Relaxed surfaces of Zn2TiO4 (R-3)

Miller indices refer to the conventional cell with roughly a = 14.4 Å, c = 9.6 Å. A slab's termination, or an adsorbate's site, needn't be the most stable one. Unless it was free, the lattice is the bulk crystal's, which may come from another functional.

A (21-31) slab (72 O, 18 Ti and 36 Zn atoms), relaxed in r2SCAN+rVV10:
126
Lattice="8.8958 0 0 -0.7541 15.2585 0 0 0 27.0667" pbc="T T F"
O 1.175 6.788 7.453
O 2.066 0.552 7.589
O 4.927 0.025 7.785
O 7.294 10.719 7.774
O 7.785 5.076 7.876
Zn 2.889 6.745 8.043
Zn -0.344 9.366 7.988
Zn 1.565 2.183 8.142
O 4.39 5.7 8.171
O 1.358 10.259 8.334
Zn 5.641 14.326 8.293
O 7.375 14.986 8.413
Ti -0.079 6.297 8.63
Ti 2.618 15.126 8.595
Zn 0.985 12.106 8.732
Zn 7.255 3.583 8.758
O 2.455 3.667 8.836
O 2.36 13.315 9.022
O 8.019 7.917 9.056
O 5.425 12.64 9.161
O -0.106 2.46 9.288
Ti 4.121 4.36 9.256
Ti 6.828 11.461 9.305
O 5.553 3.173 9.399
O 2.809 7.922 9.627
Ti 8.342 0.675 9.848
O -0.535 12.343 9.795
Ti 2.1 9.562 9.88
Zn 3.749 12.521 10.127
O 3.527 0.878 10.158
Zn 1.176 3.809 10.337
O 0.478 5.562 10.276
O 3.395 10.648 10.536
Zn 5.202 1.686 10.628
O 6.524 10.182 10.597
O 6.751 0.529 10.768
Zn 7.845 8.79 10.805
O 3.823 5.078 10.921
O -0.005 15.224 10.902
O 0.738 9.585 11.082
Zn 3.297 6.912 11.202
Zn -0.183 13.375 11.39
Zn 2.277 0.966 11.622
Zn 4.856 9.868 11.567
O 3.958 13.516 11.781
O 1.621 2.788 11.88
O 4.713 7.987 12.033
Zn 0.207 6.207 12.107
O 7.602 7.418 12.13
Zn 5.66 14.404 12.093
O 4.965 2.432 12.447
O 1.278 12.549 12.36
O 7.048 13.086 12.372
O 1.89 7.073 12.52
Zn 4.399 4.288 12.592
Zn 0.936 10.664 12.696
Ti 6.034 7.229 13.029
Ti 2.644 13.558 13.034
O 2.815 0.013 13.226
O 5.189 10.892 13.183
O 5.778 5.446 13.35
O 0.004 4.731 13.393
Ti 1.385 3.54 13.532
Ti 6.757 11.718 13.535
O 2.364 9.813 13.717
O 8.137 10.528 13.674
O 5.327 15.246 13.84
O 2.953 4.366 13.884
Ti 5.498 1.701 14.033
Ti 2.108 8.03 14.038
Zn 7.206 4.594 14.371
O 6.252 8.186 14.547
Zn 3.742 10.97 14.474
O 3.177 12.826 14.62
O 1.094 2.173 14.695
O 6.863 2.71 14.706
O 0.54 7.841 14.937
Zn 2.482 0.855 14.974
O 3.429 7.272 15.033
Zn 7.935 9.052 14.96
O 6.521 12.47 15.186
O 4.183 1.742 15.286
Zn 5.865 14.292 15.445
Zn 3.286 5.39 15.5
Zn 8.325 1.883 15.676
Zn 4.845 8.347 15.865
O 7.404 5.673 15.985
O 4.319 10.18 16.146
O 8.146 0.035 16.165
Zn 0.296 6.469 16.262
O 1.391 14.73 16.298
Zn 2.939 13.573 16.439
O 4.746 4.61 16.531
O 1.618 5.077 16.469
Zn 6.966 11.45 16.729
O 7.664 9.697 16.791
Zn 4.393 2.737 16.94
O 4.615 14.381 16.908
Ti 6.042 5.697 17.186
Ti -0.201 14.583 17.219
O 8.677 2.915 17.272
O 5.332 7.336 17.44
O 2.589 12.086 17.668
Ti 1.314 3.798 17.762
Ti 4.02 10.898 17.811
O 8.247 12.799 17.779
O 2.716 2.618 17.905
O 5.782 1.944 18.045
O 0.122 7.341 18.011
O 5.686 11.592 18.231
Zn 7.157 3.153 18.334
Zn 0.887 11.675 18.309
Ti 8.221 8.961 18.437
Ti 5.523 0.133 18.472
O 0.767 0.272 18.654
O 6.784 5 18.732
Zn 2.501 0.933 18.774
O 3.752 9.558 18.896
Zn 6.577 13.076 18.925
Zn 5.252 8.513 19.024
Zn 8.485 5.893 19.079
O 0.357 10.182 19.191
O 0.848 4.54 19.293
O 3.215 15.233 19.282
O 6.076 14.707 19.478
O 6.967 8.471 19.614

A (10-10) slab (72 O, 18 Ti and 36 Zn atoms), relaxed in r2SCAN+rVV10 with the first 54 atoms held:
126
Lattice="9.6205 0 0 0 14.3721 0 0 0 27.2774" pbc="T T F"
Zn 2.406 11.462 11.247
Ti 5.612 11.439 11.286
Zn 8.819 11.459 11.26
O 4.01 4.81 11.499
O 8.817 9.535 11.515
O 5.611 9.648 11.548
O 0.803 4.724 11.58
O 7.217 4.838 11.614
O 2.404 9.562 11.63
Ti 0.801 2.933 11.842
Zn 4.008 2.91 11.881
Zn 7.215 2.913 11.868
O 2.322 2.401 12.692
O 8.901 2.404 12.697
O 5.613 2.323 12.79
Zn 0.801 6.006 13.035
Zn 4.008 5.993 13.038
Ti 7.215 5.96 13.034
O 5.613 12.149 12.964
O 5.694 6.965 13.065
O 8.735 6.962 13.07
O 2.406 7.086 13.088
O 2.322 12.195 13.08
O 8.901 12.189 13.08
Ti 2.406 8.893 13.312
Zn 5.612 8.906 13.342
Zn 8.819 8.916 13.352
Zn 4.008 12.643 13.926
Zn 7.215 12.652 13.935
Ti 0.801 12.665 13.965
O 0.801 0.1 14.189
O 4.092 0.224 14.207
O 7.133 0.221 14.213
Zn 2.406 1.18 14.243
Ti 5.612 1.226 14.243
Zn 8.819 1.193 14.239
O 0.885 9.363 14.198
O 3.927 9.369 14.198
O 7.214 9.409 14.314
O 7.214 4.863 14.487
O 0.885 4.785 14.586
O 3.927 4.782 14.58
Ti 2.406 4.253 15.435
Zn 5.612 4.273 15.409
Zn 8.819 4.276 15.396
O 0.803 11.996 15.648
O 5.611 2.348 15.664
O 2.404 2.462 15.697
O 7.217 11.91 15.729
O 8.817 2.376 15.779
O 4.01 12.024 15.763
Zn 0.801 10.096 16.03
Zn 4.008 10.099 16.017
Ti 7.215 10.119 15.991
O 3.747 12.03 7.377
O 0.385 12.357 7.57
O 6.427 12.738 7.841
Zn 4.64 13.645 7.806
O 5.602 1.02 7.943
Zn 7.386 14.234 8.209
Zn 0.691 10.692 8.427
Zn 7.084 11.089 8.529
O 9.059 0.512 8.642
Ti 3.906 10.838 8.608
O 2.455 14.197 8.615
O 5.482 9.899 8.694
O 2.355 9.838 8.769
O 8.623 9.819 8.755
Ti 0.761 13.501 8.815
O 5.53 4.408 9
O 8.82 4.376 8.986
Ti 5.606 2.458 9.089
O 2.514 4.964 9.058
Zn 8.911 2.463 9.162
Zn 2.516 1.426 9.528
Zn 0.727 5.338 9.664
Zn 7.292 5.285 9.686
Ti 4.025 5.392 9.771
O 4.033 7.261 9.901
O 7.277 7.339 9.911
O 0.621 7.419 9.89
O 7.093 2.195 10.037
Zn 5.608 8.39 9.994
Ti 8.738 8.453 10.022
O 4.151 2.128 10.1
Zn 2.373 8.297 10.059
O 0.95 2.205 10.184
O 4.063 11.822 10.278
O 0.791 12.223 10.282
O 7.132 11.887 10.456
O 5.696 9.672 16.821
O 2.416 9.335 16.995
O 8.764 9.736 17
O 2.256 4.982 17.094
O 5.734 4.991 17.241
O 8.676 5.058 17.177
Zn 0.834 13.261 17.219
Ti 4.089 13.105 17.255
Zn 7.219 13.168 17.284
O 2.585 14.139 17.388
O 5.55 14.219 17.367
O 8.795 14.298 17.377
Ti 8.802 1.794 17.507
Zn 2.48 1.848 17.613
Zn 5.535 1.901 17.592
Zn 0.691 5.76 17.75
Zn 3.916 4.723 18.116
O 0.693 2.222 18.219
Ti 7.222 4.728 18.189
O 4.007 2.81 18.292
O 7.297 2.778 18.278
Ti 2.446 8.058 18.462
O 0.852 11.72 18.508
O 4.204 11.739 18.522
O 3.768 6.674 18.635
O 7.345 11.659 18.584
O 0.752 7.361 18.662
Zn 5.743 10.469 18.749
Ti 8.921 10.72 18.669
Zn 2.516 10.867 18.85
Zn 5.441 7.324 19.069
O 7.225 6.166 19.335
O 6.4 8.82 19.436
Zn 8.187 7.913 19.472
O 2.821 9.201 19.707
O 9.081 9.528 19.901

A (11-20) slab (48 O, 12 Ti and 24 Zn atoms), relaxed in r2SCAN+rVV10:
84
Lattice="8.8958 0 0 3.468 8.9736 0 0 0 29.2726" pbc="T T F"
O 6.232 8.875 7.632
O 3.933 2.675 7.724
O 6.668 4.118 7.988
Ti 3.377 1.282 8.599
Zn 4.81 4.004 8.708
Zn 5.912 7.575 8.843
O 7.813 1.469 9.402
Ti 7.373 3.326 9.359
O 3.308 4.956 9.71
O 10.237 7.278 9.703
Zn 6.457 0.233 9.757
O 4.611 0.536 9.826
O 2.079 1.846 9.819
O 4.251 7.818 9.842
Zn 8.759 6.13 9.889
O 8.912 4.256 9.957
O 6.882 6.545 10.074
Zn 0.553 0.782 10.198
O 5.835 3.371 10.343
Zn 1.893 3.685 10.26
Ti 2.973 6.636 10.314
Zn 4.4 0.932 11.697
Ti 6.787 6.812 11.895
O 2.748 6.683 12.119
O 6.281 0.28 12.187
O 9.169 0.825 12.16
O 1.695 3.742 12.231
Zn 5.616 3.831 12.158
O 8.5 6.249 12.286
O 6.594 8.544 12.367
O 7.391 3.126 12.647
O 5.562 5.701 12.62
O 4.261 2.559 12.713
Zn 8.85 4.366 12.75
Zn 9.982 7.42 12.827
Ti 7.619 1.356 12.902
Zn 1.63 0.269 13.421
Ti 2.785 3.204 13.558
Zn 3.912 6.231 13.606
O 2.114 1.796 14.534
O 3.288 4.652 14.537
O 4.535 7.799 14.574
O 7.829 1.175 14.698
O 9.076 4.322 14.735
O 10.25 7.177 14.739
Zn 8.452 2.742 15.666
Ti 9.579 5.77 15.715
Zn 10.734 8.705 15.851
Zn 2.382 1.553 16.446
Ti 4.745 7.618 16.371
Zn 3.514 4.607 16.522
O 4.973 5.848 16.625
O 8.103 6.414 16.56
O 6.802 3.273 16.652
O 5.77 0.429 16.906
O 3.864 2.725 16.987
O 10.669 5.232 17.042
Zn 6.748 5.143 17.115
O 3.195 8.148 17.113
O 6.083 8.694 17.086
O 9.616 2.29 17.154
Ti 5.577 2.161 17.378
Zn 7.964 8.042 17.576
O 6.529 5.603 18.93
Ti 9.391 2.338 18.959
Zn 10.471 5.289 19.013
Zn 11.81 8.191 19.074
O 5.482 2.429 19.199
O 3.452 4.718 19.316
O 8.113 1.155 19.431
Zn 3.605 2.844 19.384
O 7.753 8.437 19.446
O 10.284 7.127 19.453
Zn 5.907 8.741 19.516
O 2.127 1.695 19.569
O 9.056 4.017 19.562
Ti 4.991 5.648 19.914
O 4.551 7.504 19.87
Zn 6.451 1.398 20.43
Zn 7.554 4.97 20.565
Ti 8.987 7.692 20.673
O 5.696 4.856 21.285
O 8.43 6.299 21.548
O 6.132 0.098 21.641

A (3-1-21) slab (72 O, 18 Ti and 36 Zn atoms), relaxed in r2SCAN+rVV10:
126
Lattice="8.8958 0 0 0.7541 15.2585 0 0 0 27.2727" pbc="T T F"
O 5.457 2.914 7.363
O 0.619 6.703 7.43
O 3.439 13.143 7.576
Zn 8.233 5.365 7.8
O 9.258 12.881 7.935
Zn 5.114 1.28 8.082
Zn 1.993 5.415 8.082
O 0.655 4.062 8.342
O 3.776 5.105 8.512
Ti 1.976 13.273 8.576
Ti 5.288 4.073 8.678
O 1.382 9.461 8.734
Zn 4.471 12.1 8.712
Zn 8.552 14.437 8.705
O 6.679 5.292 8.76
Ti 0.742 7.883 8.92
O 4.798 10.304 8.944
O 6.933 15.206 8.966
O 3.698 0.55 9.116
O 1.473 14.94 9.273
O 1.925 6.797 9.869
Zn 2.004 0.775 10.037
Zn 3.792 6.416 9.974
O 7.948 2.319 10.077
Ti 0.39 3.417 10.068
O 5.201 7.592 10.056
O 8.198 7.909 10.059
O 2.505 12.265 10.085
O 5.473 13.028 10.174
Ti 5.558 14.829 10.217
O 5.122 3.176 10.263
Zn 6.848 6.576 10.251
Zn 1.842 10.472 10.274
Ti 4.838 9.364 10.404
O 1.933 2.586 10.621
Zn 6.471 2.066 11.236
O 3.208 9.453 11.239
O 9.055 4.829 11.255
Zn 3.524 3.368 11.353
Zn 7.939 9.233 11.463
O 6.172 10.038 11.495
O 3.746 14.934 11.53
O 9.29 10.59 11.611
O 5.583 0.389 11.703
Zn 1.51 6.107 11.683
Zn 5.973 11.931 11.715
Zn 3.017 13.091 11.739
O 3.424 5.332 11.755
O 6.332 5.734 11.908
O 7.495 12.781 12.552
Zn 7.753 4.694 12.706
O 4.355 12.154 12.794
O 7.229 2.858 12.905
Ti 4.819 5.98 12.852
Ti 9.035 11.85 12.896
O 3.881 2.374 12.992
Zn 2.836 8.719 12.97
O 1.503 13.057 12.978
Ti 3.527 0.57 13.084
O 1.441 7.371 13.111
O 7.704 8.244 13.123
Zn 7.081 14.512 13.243
O 4.535 7.705 13.279
O 7.829 0.211 13.993
Zn 6.037 8.663 14.03
O 5.414 14.93 14.149
O 2.027 0.545 14.162
Ti 8.837 7.346 14.189
O 8.483 5.542 14.281
O 2.719 10.118 14.294
Zn 1.386 14.456 14.303
Ti 7.545 1.937 14.42
O 5.135 5.058 14.368
Ti 4.083 11.324 14.377
O 8.763 11.02 14.479
Zn 4.61 3.222 14.566
O 5.623 10.394 14.72
O 6.032 2.182 15.365
O 8.94 2.584 15.518
Zn 1.205 10.083 15.534
Zn 1.958 1.81 15.59
O 6.781 7.527 15.57
Zn 7.145 11.244 15.558
O 0.476 8.241 15.743
O 3.828 12.585 15.661
O 6.946 13.136 15.777
Zn 5.179 13.942 15.81
Zn 8.84 4.548 15.92
O 3.309 3.087 16.017
Zn 5.893 5.85 16.036
O 1.014 13.722 16.034
O 1.535 5.33 16.652
Ti 8.28 13.811 16.868
Zn 5.516 1.34 17.022
O 7.242 4.741 17.01
Zn 2.381 12.703 16.999
Ti 7.56 8.346 17.056
O 7.645 10.147 17.099
O 4.166 0.007 17.214
O 7.162 0.324 17.216
Ti 3.078 4.499 17.205
O 4.416 5.597 17.196
Zn 1.464 7.141 17.235
O 1.717 10.909 17.188
Zn 8.572 1.5 17.299
O 1.543 1.119 17.403
O 2.749 8.235 17.999
O 8.665 7.366 18.156
O 6.185 7.969 18.307
O 8.32 12.871 18.329
Ti 2.726 0.033 18.353
O 5.685 2.625 18.513
O 2.84 13.714 18.539
Ti 7.075 3.844 18.595
Zn 4.566 8.737 18.568
Zn 8.647 11.075 18.561
Ti 2.246 9.902 18.697
O 8.587 2.811 18.76
O 2.814 3.855 18.93
Zn 1.475 2.502 19.19
Zn 7.25 6.636 19.191
O 3.86 10.293 19.337
Zn 4.131 2.551 19.473
O 0.783 10.031 19.697
O 2.849 1.214 19.842
O 6.906 5.002 19.91

A (10-10) slab (72 O, 18 Ti and 36 Zn atoms), relaxed in r2SCAN+rVV10:
126
Lattice="9.6205 0 0 0 14.3721 0 0 0 27.115" pbc="T T F"
O 7.359 5.233 7.529
O 7.804 8.884 7.687
O 2.93 4.913 7.88
Zn 7.339 7.021 8.209
Zn 4.08 3.391 8.305
O 5.828 2.76 8.509
Ti 7.378 3.824 8.51
O 2.486 2.357 8.6
O 9.045 3.022 8.641
Zn 1.246 3.875 8.564
O 5.318 7.091 8.752
O 2.389 11.853 8.859
O 5.75 12.258 8.923
Ti 3.753 6.123 9.036
O 8.689 11.566 9.104
Ti 8.438 9.482 9.184
Zn 2.374 10.086 9.445
Zn 3.998 12.617 9.534
O 7.422 0.161 9.626
O 2.524 7.202 9.628
Zn 0.75 12.516 9.58
O 8.553 7.447 9.694
Zn 5.453 8.733 9.666
Ti 7.251 12.632 9.694
O 0.939 0.148 9.78
O 4.036 0.249 9.834
Zn 5.769 1.144 9.805
Zn 8.978 1.271 9.78
Zn 0.718 7.278 9.885
Ti 2.467 1.142 9.959
O 0.681 9.406 9.975
O 7.334 4.521 10.282
O 0.875 4.793 10.331
O 4.102 4.794 10.314
O 6.971 9.644 10.255
O 3.951 9.578 10.412
Zn 5.667 4.184 11.247
Ti 8.95 4.184 11.155
Zn 2.509 4.206 11.284
O 2.426 2.274 11.407
O 8.999 2.408 11.427
O 5.665 2.246 11.464
O 3.94 12.089 11.476
O 7.104 12.264 11.482
O 0.704 12.132 11.554
Zn 0.733 10.201 11.805
Ti 3.984 10.398 12.065
Zn 7.169 10.423 12.051
O 8.778 9.592 12.726
O 8.841 4.882 12.817
O 2.389 9.794 12.765
O 5.525 9.813 12.908
Ti 0.789 13.159 13.024
Zn 4.001 13.303 12.957
O 2.479 4.889 13.087
O 5.573 4.86 13.063
Zn 7.216 13.282 13.091
O 2.3 14.196 13.061
Zn 8.837 1.749 13.243
Ti 5.591 1.775 13.209
O 8.907 14.195 13.218
O 5.594 14.34 13.245
Zn 2.351 1.759 13.274
Zn 7.27 5.427 13.841
Zn 0.784 5.437 13.872
Ti 4.029 5.411 13.906
O 4.027 7.218 13.87
O 0.713 7.363 13.897
O 7.142 2.297 14.028
Zn 2.404 8.276 14.024
O 4.047 2.326 14.052
O 7.32 7.362 14.054
Ti 8.831 8.399 14.091
Zn 5.619 8.255 14.158
O 4.096 11.745 14.207
O 0.78 2.304 14.298
O 7.231 11.765 14.35
O 0.843 11.966 14.389
Zn 2.451 11.135 15.064
Ti 5.636 11.161 15.05
Zn 8.887 11.357 15.31
O 2.517 9.294 15.633
O 8.917 9.426 15.561
O 5.681 9.469 15.639
O 0.622 4.778 15.688
O 3.955 4.94 15.651
O 7.194 4.912 15.708
Zn 7.112 2.98 15.831
Zn 3.953 3.002 15.868
Ti 0.67 3.002 15.96
O 5.67 11.98 16.703
O 5.518 2.392 16.801
O 8.746 2.393 16.784
O 2.287 2.665 16.833
O 2.65 11.914 16.86
O 8.939 12.152 17.14
Ti 7.153 6.044 17.156
Zn 8.903 14.28 17.23
Zn 0.642 5.915 17.335
Zn 3.852 6.042 17.31
O 5.584 6.937 17.281
O 8.682 7.038 17.335
Ti 2.369 8.926 17.421
Zn 4.167 12.825 17.449
O 1.067 14.112 17.421
O 2.199 7.025 17.489
Zn 8.87 9.042 17.535
O 7.097 14.356 17.487
Zn 5.622 8.941 17.581
Zn 7.246 11.473 17.67
Ti 1.183 12.076 17.931
O 0.931 9.992 18.011
Ti 5.868 1.063 18.079
O 3.87 9.3 18.192
O 7.232 9.705 18.256
O 4.303 0.095 18.363
O 0.575 4.164 18.474
O 7.135 4.829 18.515
Zn 8.374 3.311 18.551
Ti 2.243 3.362 18.605
O 3.793 4.426 18.606
Zn 5.541 3.795 18.81
Zn 2.282 0.165 18.906
O 6.691 2.273 19.235
O 1.816 12.674 19.428
O 2.261 1.953 19.586

A (10-11) slab (48 O, 12 Ti and 24 Zn atoms), relaxed in r2SCAN+rVV10 with the first 52 atoms held:
84
Lattice="8.8958 0 0 -2.7139 8.4718 0 0 0 32.0926" pbc="T T F"
Zn 7.232 4.969 11.593
O -0.228 3.671 11.748
Zn 4.443 3.17 11.96
O 2.716 4.096 12.066
O 6.885 1.016 12.191
O -1.133 6.697 12.298
O 2.296 7.225 12.537
O 1.095 1.12 12.634
O 5.823 4.276 12.771
Zn -0.585 2.133 12.873
O 4.206 1.587 13.059
Ti 5.53 0.363 13.218
Zn 2.526 5.485 13.415
Zn 2.492 1.412 13.947
Zn -0.504 6.563 14.123
O 0.852 5.198 14.356
Ti 5.574 4.742 14.516
O -0.733 2.689 14.724
O 4.009 5.664 14.652
O 6.112 0.257 14.94
O 0.07 8.214 14.962
O 2.173 2.807 15.249
O 6.914 5.783 15.178
Ti 0.608 3.729 15.386
O 5.33 3.274 15.546
Zn 6.686 1.908 15.779
Zn 3.69 7.06 15.955
Zn 3.656 2.987 16.487
Ti 0.652 8.109 16.684
O 1.976 6.885 16.843
Zn 6.766 6.339 17.029
O 0.359 4.195 17.131
O 5.087 7.352 17.267
O 3.886 1.247 17.365
O 7.315 1.775 17.604
O -0.703 7.456 17.711
O 3.466 4.376 17.836
Zn 1.739 5.302 17.941
O 6.41 4.801 18.154
Zn -1.05 3.503 18.308
Ti 7.523 0.199 18.493
Ti 4.84 4.554 19.021
Zn 4.518 1.25 19.205
O 3.24 8.424 19.36
Zn -0.985 7.923 19.572
O 0.002 0.377 19.677
O 1.457 5.769 19.803
O 5.049 2.978 19.909
O -0.418 3.506 20.149
O 4.563 5.872 20.246
O 3.109 0.557 20.383
Zn 2.884 6.886 20.485
O 4.303 3.002 8.136
O 7.23 1.965 8.702
Zn 0.122 1.811 9.108
Ti 5.795 3.187 9.067
Zn 3.395 1.817 9.382
O 1.654 2.677 9.58
O 6.269 4.656 9.925
O 1.115 5.575 10.119
O 8.752 0.151 10.22
Zn 6.868 0.945 10.33
O 2.781 0.161 10.396
O 5.094 2.068 10.461
Ti 1.338 4.009 10.858
Zn 1.092 7.16 11.048
Ti -1.478 8.326 11.353
O -1.253 6.385 20.747
Ti 0.101 5.116 20.849
Zn -0.246 1.821 21.075
Zn 5.879 6.61 21.351
Zn 5.549 2.508 21.708
Ti 2.892 1.103 22.149
O 7.053 1.563 22.125
O 1.124 1.448 22.34
O 2.682 7.456 22.29
O 0.602 5.037 22.526
O 3.92 2.446 22.559
O 5.596 7.375 23.038
Zn 1.186 6.678 23.134
Ti 3.999 8.467 23.172
Zn -1.739 8.23 23.417
O 0.11 8.177 23.471
O 6.281 0.295 24.719

A (10-11) slab (48 O, 12 Ti and 24 Zn atoms), relaxed in r2SCAN+rVV10:
84
Lattice="8.8958 0 0 -2.7139 8.4718 0 0 0 29.9019" pbc="T T F"
O 4.034 7.562 7.082
Zn 5.394 6.367 7.515
O 5.577 4.482 7.561
O 4.385 0.917 7.828
Ti 5.985 0.249 8.171
O -2.032 7.463 8.225
O 7.18 1.722 8.584
Ti 6.08 3.393 8.841
Zn 0.161 0.816 8.866
Zn -0.943 6.244 9.101
Zn 3.26 1.575 9.215
O 1.429 2.372 9.463
O 6.995 4.632 9.798
O 3.09 7.813 9.805
O 4.692 2.827 9.929
O 0.705 5.518 9.877
O 2.785 0.038 10.474
Ti 1.157 3.83 10.583
Zn 1.487 7.145 10.625
O 8.749 0.011 10.681
Zn 6.914 0.04 11.086
Ti -1.343 8.289 11.609
O -0.179 3.431 11.739
O 2.586 4.159 11.704
Zn 7.29 4.78 11.69
Zn 4.342 3.219 11.756
O -1.153 6.589 12.273
O 2.163 7.25 12.499
O 6.739 0.925 12.73
O 5.772 4.174 12.725
O 1.093 0.997 12.973
O 4.074 1.719 12.978
Zn -0.576 2.025 13.015
Zn 2.431 5.422 13.181
Ti 5.136 0.337 13.451
Zn 2.503 1.526 14.114
Zn -0.456 6.541 14.097
O 0.877 5.13 14.317
Ti 5.533 4.729 14.436
O 3.948 5.649 14.425
O 0.491 8.176 14.658
O -0.709 2.681 14.851
O 6.891 5.79 15.051
O 5.691 0.296 15.244
O 2.234 2.823 15.477
Ti 0.649 3.743 15.466
O 5.305 3.342 15.585
Zn 6.638 1.931 15.804
Zn 3.678 6.946 15.788
Ti 1.046 8.135 16.451
Zn 3.751 3.05 16.721
Zn 6.758 6.446 16.887
O 2.108 6.753 16.924
O 5.089 7.475 16.929
O 0.41 4.297 17.177
O -0.557 7.546 17.172
O 4.019 1.221 17.402
O 7.335 1.883 17.629
Zn 1.84 5.253 18.146
Zn -1.108 3.692 18.212
O 3.596 4.313 18.198
O 6.361 5.041 18.163
Ti 7.525 0.183 18.293
Zn -0.732 8.432 18.816
O -2.567 8.461 19.221
Zn 4.695 1.326 19.277
Ti 5.025 4.642 19.319
O 3.397 8.434 19.427
O 5.477 2.954 20.025
O 1.489 5.644 19.973
O 3.092 0.659 20.097
O -0.813 3.839 20.104
O 4.753 6.1 20.439
Zn 2.922 6.897 20.687
Zn 7.125 2.228 20.801
Zn 6.021 7.656 21.036
Ti 0.102 5.079 21.061
O -0.998 6.75 21.318
O 8.214 1.009 21.676
Ti 0.197 8.223 21.731
O 1.797 7.555 22.074
O 0.605 3.99 22.34
Zn 0.788 2.105 22.386
O 2.148 0.91 22.82
